Relaxed structures from a DFT study of these cases:
- Al on Zn's site near the interface of amorphous HfO2 on amorphous InGaZn4O7
- Al on Zn's site with added H near the interface of amorphous HfO2 on amorphous InGaZn4O7

They can include metastable forms and reference structures, such as a clean host or a free molecule. Learned potentials proposed many of the starting structures, and made any amorphous part.

A periodic cell (AlGa11Hf40In11O157Zn43, charge +1), relaxed in HSE06:
263
Lattice="11 0 0 0 11 0 0 0 26.5684" pbc="T T T"
O 4.43 8.626 0.092
O 2.97 6.498 0.64
O 10.967 7.119 0.569
In 1.505 2.518 0.858
O 6.838 8.989 0.863
O 9.755 9.51 0.904
Zn 7.367 7.105 1.093
Zn 0.203 10.797 1.06
O 6.2 5.543 1.306
Zn 5.904 1.804 1.425
Zn 2.882 8.404 1.352
O 1.337 4.484 1.475
In 8.027 10.543 1.533
O 5.163 10.986 1.528
O 1.887 9.979 1.557
Zn 4.431 5.997 1.905
O 10.892 1.603 2.032
Zn 3.341 0.072 2.236
Zn 10.183 7.933 2.194
O 7.834 1.447 2.282
Zn 5.616 9.188 2.418
O 2.638 1.884 2.516
O 5.404 3.251 2.597
O 8.903 4.122 2.718
Zn 6.93 4.38 2.706
Ga 9.32 2.364 2.765
O 8.447 7.234 2.794
O 4.336 7.841 2.757
Zn 1.51 5.184 3.222
O 3.484 5.482 3.625
O 7.08 9.963 3.568
Zn 0.996 1.879 3.741
O 0.122 6.45 3.742
In 3.757 3.233 3.756
O 10.291 9.118 3.975
In 9.056 5.692 4.147
O 3.969 10.56 4.109
Zn 5.784 0.175 4.418
Ga 3.78 7.182 4.409
Zn 8.224 8.643 4.39
O 9.97 1.871 4.507
O 1.762 3.565 4.488
O 2.233 8.303 4.513
O 7.09 4.893 4.645
Zn 10.135 10.922 4.712
Ga 0.454 7.906 4.811
O 5.041 2.061 5.037
O 1.234 0.263 5.082
Ga 2.678 9.987 5.202
Zn 6.371 3.364 5.487
O 8.328 7.203 5.692
O 5.064 7.399 5.683
O 10.003 4.928 5.915
Zn 0.996 4.687 5.954
Zn 9.546 3.021 6.111
Zn 6.526 6.136 6.107
O 8.888 10.441 6.12
O 5.966 10.799 6.426
Ga 1.175 1.287 6.649
O 2.15 6.147 6.554
O 7.733 2.406 6.75
O 0.275 7.996 6.654
Zn 4.663 1.314 6.76
Zn 5.35 8.929 6.827
O 0.46 2.93 6.94
O 5.292 4.512 6.883
O 3.071 9.23 6.918
Ga 7.647 0.495 6.955
O 2.86 0.924 7.3
Zn 10.139 9.55 7.34
In 9.434 6.537 7.356
Zn 3.651 5.309 7.469
Al 2.016 7.721 7.563
O 0.161 0.208 7.744
O 7.57 5.54 7.98
In 6.509 3.684 8.429
O 6.229 8.312 8.443
O 5.177 2.03 8.51
Ga 2.609 10.407 8.503
Zn 0.609 3.877 8.718
O 10.655 5.569 8.748
O 3.335 6.972 8.731
O 9.338 8.373 8.711
O 7.657 0.252 8.762
O 2.57 4.143 8.933
O 1.471 8.947 8.873
Zn 3.298 2.366 9.246
Ga 0.225 0.927 9.447
Zn 5.703 0.514 9.59
In 6.723 6.487 9.634
O 4.15 10.233 9.611
Zn 4.527 8.304 9.711
O 2.04 0.791 9.779
O 10.646 2.587 9.81
In 7.649 9.352 9.842
O 5.283 4.968 10.018
In 10.851 8.909 10.252
Zn 8.19 1.385 10.45
O 7.306 3.164 10.4
In 3.228 5.582 10.411
O 10.114 10.858 10.372
Ga 10.262 5.914 10.483
O 8.421 6.107 10.875
O 6.203 8.039 10.94
O 6.865 0.02 11.093
O 4.03 2.135 11.068
O 0.493 7.136 11.066
Zn 5.517 3.413 11.366
O 8.947 8.872 11.477
In 3.334 0.033 11.558
Zn 8.414 4.272 11.639
O 3.718 7.34 11.552
O 10.442 4.559 11.722
Zn 10.732 2.628 11.773
O 1.578 9.924 11.947
O 2.395 4.74 12.149
Zn 2.009 8.062 12.117
Zn 9.451 10.631 12.233
O 9.054 1.606 12.284
Zn 2.722 2.734 12.421
Zn 8.267 7.402 12.539
Ga 5.152 8.011 12.602
O 4.73 9.812 12.61
O 1.009 1.894 12.972
Zn 6.394 10.82 12.96
Zn 0.563 5.492 13.081
O 5.135 4.025 13.192
O 6.512 7.011 13.414
O 3.709 0.981 13.47
O 8.183 4.108 13.553
O 1.446 7.167 13.722
Zn 1.049 10.89 13.708
O 6.546 1.633 13.815
Zn 3.48 5.005 13.798
Ga 8.273 2.285 13.878
O 9.554 6.675 13.864
O 10.202 9.983 13.875
Zn 6.498 5.085 13.985
Zn 10.752 8.131 14.314
O 7.181 9.58 14.265
O 2.925 3.185 14.433
O 10.933 4.307 14.636
O 4.494 8.149 14.616
Zn 4.064 10.286 14.597
Hf 4.803 2.232 14.701
O 2.197 9.741 14.907
Hf 1.091 2.698 15.004
O 9.329 1.547 15.182
Hf 9.281 5.281 15.354
Hf 2.567 7.726 15.415
Hf 8.746 10.32 15.376
O 3.054 5.763 15.51
Hf 6.511 7.845 15.515
O 0.968 0.853 15.586
O 7.271 5.902 15.612
O 4.764 0.69 16.021
O 5.07 3.785 16.046
O 0.633 7.923 16.126
O 8.466 8.348 16.111
O 8.197 3.77 16.224
O 7.541 0.469 16.532
O 10.258 9.989 16.612
O 1.798 3.312 16.816
Hf 1.315 10.287 16.872
O 5.391 6.588 17.001
O 5.838 9.118 16.955
O 9.82 6.033 17.138
Hf 8.733 2.076 17.223
Hf 3.36 4.619 17.184
O 2.902 8.76 17.183
Hf 6.593 4.717 17.373
Hf 10.105 8.039 17.466
Hf 5.853 0.074 17.662
O 1.943 0.711 18.071
O 10.239 3.507 18.058
Hf 4.481 7.927 18.181
O 10.156 1.029 18.287
O 7.24 2.863 18.319
O 2.996 6.235 18.354
Hf 0.897 2.305 18.521
O 4.892 4.263 18.51
O 0.339 9.392 18.634
O 7.677 5.803 18.739
O 8.753 8.665 18.912
O 7.501 0.29 18.995
O 4.754 9.875 18.961
O 5.092 1.484 19.204
O 2.33 3.808 19.192
Hf 9.546 5.092 19.192
O 0.318 6.868 19.341
Hf 9.361 10.604 19.567
O 5.64 7.426 19.83
Hf 4.189 3.223 20.1
Hf 1.851 5.681 20.099
Hf 7.206 1.979 20.306
Hf 7.667 7.686 20.292
O 8.649 3.624 20.373
Hf 1.069 8.762 20.371
O 0.629 2 20.522
Hf 4.358 10.964 20.55
O 2.751 7.567 20.65
O 2.4 10.305 20.562
O 10.944 4.673 20.729
O 8.982 1.117 20.839
O 8.99 6.397 20.919
O 10.879 10.334 21.047
O 5.902 3.404 21.107
O 3.333 1.658 21.175
O 3.567 4.977 21.194
O 8.357 9.511 21.281
O 6.162 0.514 21.42
Hf 10.005 2.729 21.577
Hf 4.7 7.386 21.668
Hf 1.583 0.709 21.833
O 4.723 9.441 21.887
O 10.959 7.979 22.069
O 6.722 7.98 22.154
O 1.405 5.936 22.319
Hf 10.229 5.889 22.452
O 5.749 5.885 22.641
O 7.867 2.535 22.661
Hf 6.61 10.036 22.7
O 10.85 1.155 22.945
Hf 9.899 9.859 22.85
O 1.746 3.262 22.98
Hf 6.551 4.072 22.959
O 1.622 9.727 23.002
Hf 2.965 4.685 23.146
O 10.309 3.942 23.197
O 8.286 5.494 23.421
O 3.571 7.276 23.356
Hf 1.542 7.71 23.459
O 4.633 3.489 23.631
O 8.294 10.882 23.552
O 2.373 0.998 23.773
O 8.851 8.271 23.791
Hf 7.13 7.08 24.091
O 5.741 0.602 24.228
Hf 0.551 2.474 24.493
O 10.979 6.727 24.491
O 6.076 8.9 24.483
Hf 7.773 1.514 24.63
O 10.791 9.673 24.745
Hf 4.07 1.891 24.85
O 7.193 3.58 24.949
Zn 9.152 4.144 24.888
O 2.472 5.684 24.864
Hf 1.851 10.443 24.983
O 9.555 2.105 25.103
O 5.616 6.127 25.251
O 2.166 8.426 25.275
Hf 3.928 7.167 25.446
O 2.408 2.905 25.601
Hf 9.871 8.095 25.644
O 3.678 0.029 25.743
O 0 4.112 25.744
O 8.217 6.987 25.903
Hf 5.58 10.201 26.029
O 0.841 0.883 26.058
Zn 5.93 4.402 26.243
O 7.288 0.414 26.304
O 5.117 2.611 26.376
Hf 1.103 5.645 26.402

A periodic cell (AlGa11Hf40In11O157Zn43, net moment 1 μB), relaxed in HSE06:
263
Lattice="11 0 0 0 11 0 0 0 26.5684" pbc="T T T"
O 4.429 8.622 0.078
O 2.971 6.488 0.635
O 10.962 7.114 0.562
In 1.507 2.517 0.861
O 6.829 8.989 0.862
O 9.749 9.505 0.892
Zn 7.364 7.107 1.099
Zn 0.189 10.802 1.062
O 6.197 5.544 1.295
Zn 5.894 1.805 1.438
Zn 2.89 8.397 1.358
O 1.33 4.485 1.47
O 1.898 9.986 1.484
In 8.024 10.538 1.542
O 5.161 10.985 1.514
Zn 4.428 5.979 1.912
O 10.884 1.603 2.018
Zn 3.336 0.069 2.23
Zn 10.181 7.924 2.199
O 7.825 1.456 2.259
Zn 5.612 9.188 2.43
O 2.634 1.879 2.513
O 5.376 3.271 2.572
O 8.896 4.128 2.696
Zn 6.92 4.377 2.704
O 4.33 7.835 2.744
Ga 9.312 2.37 2.758
O 8.437 7.239 2.786
Zn 1.498 5.184 3.223
O 3.474 5.482 3.618
O 7.078 9.97 3.559
Zn 0.986 1.878 3.74
O 0.113 6.463 3.716
In 3.751 3.233 3.769
O 10.291 9.12 3.955
In 9.047 5.695 4.141
O 3.968 10.547 4.09
Zn 5.78 0.179 4.424
Ga 3.77 7.181 4.407
Zn 8.224 8.66 4.409
O 9.962 1.873 4.493
O 1.748 3.569 4.474
O 2.231 8.313 4.49
O 7.083 4.89 4.633
Zn 10.133 10.923 4.701
Ga 0.454 7.911 4.8
O 5.044 2.058 5.026
O 1.222 0.256 5.063
Ga 2.681 9.992 5.205
Zn 6.379 3.361 5.496
O 8.327 7.2 5.681
O 5.073 7.4 5.658
O 10.008 4.929 5.902
Zn 0.999 4.686 5.955
Zn 9.549 3.02 6.11
Zn 6.523 6.131 6.105
O 8.871 10.411 6.088
O 5.959 10.794 6.424
O 2.159 6.149 6.537
Ga 1.169 1.279 6.637
O 0.28 7.997 6.642
O 7.738 2.395 6.742
Zn 4.662 1.322 6.759
Zn 5.341 8.921 6.821
Ga 7.648 0.484 6.939
O 0.465 2.929 6.936
O 5.293 4.508 6.882
O 3.081 9.205 6.908
O 2.857 0.871 7.247
Zn 10.134 9.544 7.317
In 9.432 6.529 7.35
Zn 3.649 5.299 7.471
Al 2.019 7.716 7.553
O 0.128 0.217 7.726
O 7.578 5.537 7.972
In 6.525 3.669 8.423
O 6.222 8.304 8.439
O 5.16 2.026 8.516
Ga 2.623 10.399 8.494
Zn 0.607 3.874 8.714
O 3.327 6.968 8.73
O 9.334 8.375 8.698
O 7.664 0.246 8.751
O 10.666 5.574 8.751
O 2.566 4.146 8.939
O 1.472 8.95 8.862
Zn 3.301 2.378 9.261
Ga 0.229 0.927 9.431
Zn 5.715 0.499 9.565
In 6.721 6.473 9.629
O 4.154 10.227 9.616
O 2.048 0.799 9.749
Zn 4.528 8.295 9.694
O 10.644 2.584 9.813
In 7.642 9.344 9.832
O 5.276 4.965 10.037
In 10.834 8.896 10.217
Zn 8.195 1.386 10.442
O 7.309 3.161 10.418
In 3.226 5.584 10.416
O 10.137 10.856 10.378
Ga 10.268 5.911 10.486
O 8.426 6.108 10.882
O 6.201 8.034 10.94
O 6.869 0.022 11.088
O 4.017 2.142 11.09
O 0.489 7.146 11.076
Zn 5.517 3.414 11.369
O 8.944 8.875 11.475
In 3.356 0.043 11.556
Zn 8.418 4.271 11.641
O 3.71 7.346 11.562
O 10.448 4.56 11.733
Zn 10.733 2.623 11.769
O 1.606 9.952 11.975
Zn 2.002 8.082 12.111
O 2.393 4.752 12.174
Zn 9.462 10.626 12.227
O 9.059 1.6 12.292
Zn 2.715 2.746 12.432
Zn 8.263 7.401 12.528
Ga 5.155 8.015 12.587
O 4.741 9.817 12.627
O 1.005 1.909 12.991
Zn 6.409 10.822 12.953
Zn 0.59 5.49 13.075
O 5.142 4.02 13.212
O 6.506 7.02 13.422
O 3.716 0.986 13.491
O 8.195 4.113 13.568
O 1.444 7.184 13.727
Zn 1.06 10.9 13.712
O 6.554 1.63 13.831
Zn 3.492 5.009 13.81
Ga 8.278 2.286 13.876
O 9.538 6.689 13.877
O 10.206 9.992 13.883
Zn 6.506 5.093 13.98
Zn 10.749 8.136 14.307
O 7.179 9.587 14.279
O 2.928 3.191 14.451
O 4.492 8.158 14.639
Zn 4.072 10.289 14.599
Hf 4.809 2.234 14.706
O 10.944 4.324 14.65
O 2.202 9.757 14.929
Hf 1.092 2.707 15.011
O 9.328 1.559 15.194
Hf 9.281 5.286 15.35
Hf 2.566 7.735 15.415
Hf 8.747 10.329 15.377
O 3.054 5.772 15.522
Hf 6.509 7.851 15.514
O 0.963 0.864 15.602
O 7.269 5.908 15.617
O 4.77 0.698 16.038
O 5.07 3.789 16.063
O 0.63 7.939 16.13
O 8.463 8.358 16.12
O 8.198 3.782 16.241
O 7.544 0.473 16.542
O 10.251 10 16.624
O 1.801 3.316 16.828
Hf 1.31 10.289 16.875
O 5.393 6.587 17.011
O 5.839 9.119 16.965
O 9.819 6.038 17.141
Hf 8.735 2.083 17.229
Hf 3.364 4.621 17.188
O 2.894 8.755 17.198
Hf 6.594 4.723 17.378
Hf 10.098 8.045 17.463
Hf 5.856 0.074 17.668
O 1.943 0.707 18.083
O 10.244 3.512 18.064
Hf 4.478 7.928 18.184
O 10.155 1.035 18.297
O 7.241 2.865 18.329
O 2.999 6.232 18.366
Hf 0.899 2.304 18.525
O 4.894 4.267 18.522
O 0.332 9.392 18.642
O 7.679 5.811 18.75
O 8.751 8.665 18.916
O 7.502 0.291 19.004
O 4.753 9.875 18.968
O 5.09 1.484 19.21
O 2.333 3.805 19.203
Hf 9.553 5.098 19.193
O 0.318 6.863 19.347
Hf 9.362 10.604 19.571
O 5.637 7.426 19.833
Hf 4.191 3.221 20.104
Hf 1.852 5.678 20.104
Hf 7.21 1.982 20.314
Hf 7.666 7.679 20.29
O 8.654 3.627 20.376
Hf 1.069 8.761 20.373
O 0.634 1.998 20.526
O 2.402 10.302 20.57
Hf 4.36 10.963 20.556
O 10.947 4.67 20.731
O 2.75 7.566 20.658
O 8.987 1.119 20.843
O 8.994 6.398 20.924
O 5.903 3.405 21.111
O 10.882 10.334 21.052
O 3.336 1.656 21.186
O 3.567 4.974 21.201
O 8.36 9.511 21.282
O 6.165 0.514 21.422
Hf 10.011 2.731 21.577
Hf 4.701 7.385 21.671
Hf 1.584 0.707 21.843
O 4.727 9.44 21.891
O 10.963 7.979 22.068
O 6.724 7.979 22.151
O 1.405 5.931 22.321
Hf 10.229 5.89 22.46
O 5.753 5.884 22.634
O 7.864 2.535 22.658
Hf 6.618 10.034 22.699
O 10.849 1.153 22.947
Hf 9.903 9.859 22.855
O 1.741 3.252 22.976
Hf 6.551 4.073 22.963
O 1.623 9.726 23.012
Hf 2.958 4.674 23.148
O 10.307 3.943 23.196
O 8.286 5.493 23.423
O 3.573 7.276 23.359
Hf 1.544 7.707 23.46
O 8.298 10.886 23.548
O 4.632 3.487 23.629
O 2.368 0.992 23.782
O 8.852 8.271 23.789
Hf 7.13 7.081 24.092
O 5.745 0.603 24.222
Hf 0.551 2.465 24.499
O 10.973 6.727 24.483
O 6.087 8.902 24.479
Hf 7.77 1.51 24.634
O 10.79 9.673 24.748
Hf 4.072 1.886 24.849
Zn 9.153 4.141 24.89
O 2.465 5.679 24.858
O 7.196 3.579 24.95
Hf 1.853 10.436 25.002
O 9.553 2.104 25.101
O 5.615 6.119 25.239
O 2.16 8.414 25.276
Hf 3.926 7.156 25.448
O 2.412 2.904 25.6
Hf 9.868 8.097 25.649
O 3.684 0.025 25.736
O 0.001 4.111 25.737
O 8.212 6.991 25.901
Hf 5.585 10.197 26.032
O 0.836 0.887 26.051
Zn 5.933 4.396 26.249
O 7.303 0.394 26.293
O 5.128 2.599 26.366
Hf 1.101 5.644 26.403

A periodic cell (AlGa11HHf40In11O157Zn43, charge +2), relaxed in r2SCAN:
264
Lattice="11 0 0 0 11 0 0 0 26.5684" pbc="T T T"
O 4.409 8.655 0.117
O 10.944 7.136 0.55
O 2.943 6.534 0.657
In 1.45 2.551 0.855
O 6.821 9.029 0.857
O 9.731 9.532 0.851
Zn 7.29 7.141 1.063
Zn 0.187 10.804 1.065
O 6.157 5.572 1.313
Zn 2.836 8.441 1.335
Zn 5.892 1.846 1.417
O 5.142 0.034 1.531
O 1.323 4.522 1.503
In 8.023 10.588 1.527
O 1.841 9.993 1.672
Zn 4.391 6.026 1.905
O 10.84 1.624 2.03
Zn 10.086 7.939 2.101
Zn 3.32 0.132 2.196
O 7.779 1.49 2.313
Zn 5.581 9.24 2.395
O 2.587 1.927 2.542
O 5.378 3.277 2.62
Ga 9.278 2.421 2.744
O 8.862 4.182 2.683
Zn 6.895 4.412 2.696
O 8.377 7.27 2.783
O 4.33 7.88 2.759
Zn 1.484 5.251 3.234
O 7.055 10.009 3.56
Zn 0.945 1.961 3.744
O 3.458 5.54 3.664
O 0.055 6.512 3.659
In 3.717 3.28 3.768
O 10.188 9.242 3.859
In 9.011 5.731 4.135
O 3.978 10.591 4.067
Zn 8.155 8.649 4.331
Zn 5.788 0.27 4.351
Ga 3.799 7.249 4.406
O 9.934 1.963 4.498
O 1.722 3.645 4.532
O 2.186 8.308 4.533
Ga 0.352 8.032 4.625
Zn 10.078 0.015 4.653
O 7.054 4.923 4.655
O 5.016 2.066 5.041
O 1.202 0.344 5.061
Ga 2.631 10.06 5.091
Zn 6.321 3.39 5.462
O 8.24 7.269 5.7
O 5.041 7.46 5.741
O 9.996 4.997 5.905
Zn 0.964 4.736 6.002
Zn 9.518 3.089 6.105
Zn 6.473 6.126 6.138
O 8.935 10.585 6.15
O 6.027 10.835 6.383
O 0.111 8.086 6.476
Ga 1.174 1.314 6.662
O 2.111 6.222 6.733
Zn 5.755 8.947 6.695
Zn 4.654 1.277 6.751
O 7.712 2.495 6.751
O 2.832 9.359 6.829
O 5.231 4.548 6.886
Ga 7.659 0.6 6.977
O 0.397 2.931 6.958
Al 1.742 7.915 7.214
O 2.857 1.077 7.395
In 9.386 6.565 7.364
Zn 10.056 9.618 7.37
Zn 3.571 5.223 7.515
O 0.366 0.071 7.804
O 7.537 5.546 7.964
In 6.512 3.667 8.423
O 6.422 8.345 8.41
O 5.228 1.996 8.475
Ga 2.529 10.395 8.457
Zn 0.61 3.847 8.748
O 10.604 5.507 8.729
O 9.437 8.359 8.724
O 7.732 0.286 8.771
O 2.588 4.114 8.936
O 1.561 8.7 8.855
Zn 3.307 2.293 9.2
O 3.523 6.996 9.199
H 2.683 7.526 9.268
Ga 0.221 0.866 9.497
O 4.145 10.253 9.5
Zn 4.8 8.475 9.597
Zn 5.705 0.552 9.652
In 6.757 6.423 9.696
O 10.66 2.533 9.825
In 7.781 9.357 9.843
O 2.023 0.677 9.856
O 5.337 4.859 10.018
O 7.345 3.119 10.407
In 10.982 8.83 10.367
O 10.108 10.751 10.364
Zn 8.217 1.359 10.465
Ga 10.289 5.832 10.49
In 3.334 5.358 10.596
O 8.45 6.072 10.908
O 6.114 7.95 10.946
O 4.085 2.043 11.008
O 0.587 6.985 11.081
O 6.869 10.946 11.088
Zn 5.595 3.279 11.401
O 8.976 8.79 11.513
In 3.303 10.917 11.534
Zn 8.405 4.227 11.678
O 10.408 4.472 11.739
Zn 10.773 2.571 11.81
O 1.578 9.667 11.851
O 2.253 4.483 12.134
O 3.736 6.77 12.2
Zn 2.098 7.862 12.229
O 9.075 1.536 12.286
Zn 9.431 10.574 12.256
Zn 2.768 2.57 12.436
O 4.692 9.669 12.526
Zn 8.298 7.346 12.6
Ga 5.155 7.884 12.684
O 1.026 1.726 12.965
Zn 6.344 10.731 12.956
Zn 0.516 5.408 13.111
O 5.13 3.967 13.16
O 3.741 0.886 13.431
O 6.563 6.954 13.462
O 8.161 4.044 13.579
Zn 3.469 5.064 13.659
Zn 1.025 10.812 13.722
O 6.536 1.573 13.765
O 1.383 7.057 13.811
Ga 8.272 2.216 13.889
O 9.576 6.593 13.885
O 10.215 9.913 13.878
Zn 6.466 5.016 14.03
O 7.181 9.539 14.256
O 2.957 3.133 14.417
Zn 10.744 8.069 14.374
O 10.915 4.197 14.636
Zn 4.064 10.229 14.62
Hf 4.816 2.2 14.699
O 4.532 8.184 14.699
O 2.179 9.663 14.85
Hf 1.133 2.64 15.002
O 9.337 1.471 15.185
Hf 9.282 5.2 15.373
Hf 2.578 7.672 15.45
Hf 8.746 10.283 15.378
O 3.109 5.716 15.452
O 0.998 0.802 15.601
O 7.278 5.845 15.642
Hf 6.524 7.798 15.561
O 4.744 0.648 16.018
O 5.118 3.738 16.031
O 8.476 8.301 16.115
O 8.196 3.694 16.23
O 0.66 7.893 16.185
O 7.512 0.438 16.508
O 10.258 9.951 16.62
O 1.815 3.283 16.809
Hf 1.32 10.25 16.891
O 5.381 6.561 17.013
O 5.879 9.085 17.011
Hf 3.377 4.601 17.14
O 9.823 5.987 17.134
O 2.919 8.777 17.182
Hf 8.712 2.013 17.252
Hf 6.608 4.689 17.395
Hf 10.111 7.996 17.493
Hf 5.842 0.052 17.666
O 1.951 0.68 18.09
O 10.235 3.481 18.087
Hf 4.473 7.909 18.202
O 10.177 0.996 18.282
O 2.963 6.219 18.291
O 7.251 2.874 18.355
Hf 0.905 2.287 18.519
O 4.886 4.255 18.498
O 7.687 5.809 18.746
O 0.339 9.373 18.657
O 8.745 8.664 18.914
O 7.527 0.327 18.966
O 4.748 9.863 18.979
O 5.087 1.483 19.202
O 2.32 3.798 19.202
Hf 9.566 5.088 19.192
O 0.27 6.826 19.306
Hf 9.368 10.595 19.568
O 5.634 7.393 19.832
Hf 4.183 3.223 20.095
Hf 1.842 5.671 20.071
Hf 7.211 1.99 20.327
Hf 7.658 7.669 20.284
O 8.643 3.641 20.407
Hf 1.08 8.773 20.388
O 0.632 1.998 20.523
O 2.768 7.569 20.577
O 2.396 10.313 20.557
Hf 4.354 10.97 20.554
O 10.951 4.665 20.748
O 8.99 1.119 20.847
O 8.986 6.399 20.936
O 5.893 3.417 21.111
O 10.882 10.349 21.052
O 3.332 1.668 21.191
O 3.566 5.001 21.184
O 8.343 9.519 21.281
O 6.168 0.512 21.42
Hf 10.016 2.739 21.577
Hf 4.682 7.381 21.664
Hf 1.583 0.717 21.836
O 4.71 9.441 21.886
O 6.709 7.974 22.15
O 10.948 7.998 22.073
O 1.405 5.969 22.31
Hf 10.224 5.892 22.459
O 7.846 2.53 22.671
O 5.717 5.888 22.666
Hf 6.598 10.027 22.695
Hf 9.87 9.884 22.833
O 10.841 1.154 22.955
O 1.732 3.29 22.972
Hf 6.537 4.076 22.965
O 1.663 9.733 22.995
Hf 2.959 4.708 23.139
O 10.298 3.943 23.219
O 8.268 5.492 23.433
O 3.551 7.312 23.359
Hf 1.519 7.729 23.478
O 4.619 3.499 23.637
O 8.268 10.887 23.565
O 2.356 1.03 23.782
O 8.822 8.278 23.779
Hf 7.105 7.078 24.085
O 5.705 0.618 24.241
Hf 0.536 2.491 24.488
O 10.952 6.72 24.49
O 6.039 8.903 24.491
Hf 7.76 1.533 24.628
O 10.786 9.674 24.71
Hf 4.047 1.914 24.858
Zn 9.132 4.159 24.908
O 2.461 5.706 24.869
O 7.171 3.592 24.968
Hf 1.832 10.46 24.974
O 9.542 2.109 25.114
O 5.595 6.142 25.271
O 2.138 8.447 25.307
Hf 3.917 7.199 25.448
O 2.379 2.934 25.602
Hf 9.842 8.109 25.616
O 3.643 0.048 25.774
O 10.978 4.116 25.776
O 8.187 7.002 25.908
Hf 5.557 10.229 26.016
O 0.821 0.883 26.071
Zn 5.896 4.422 26.244
O 7.254 0.46 26.318
O 5.073 2.649 26.4
Hf 1.087 5.662 26.402
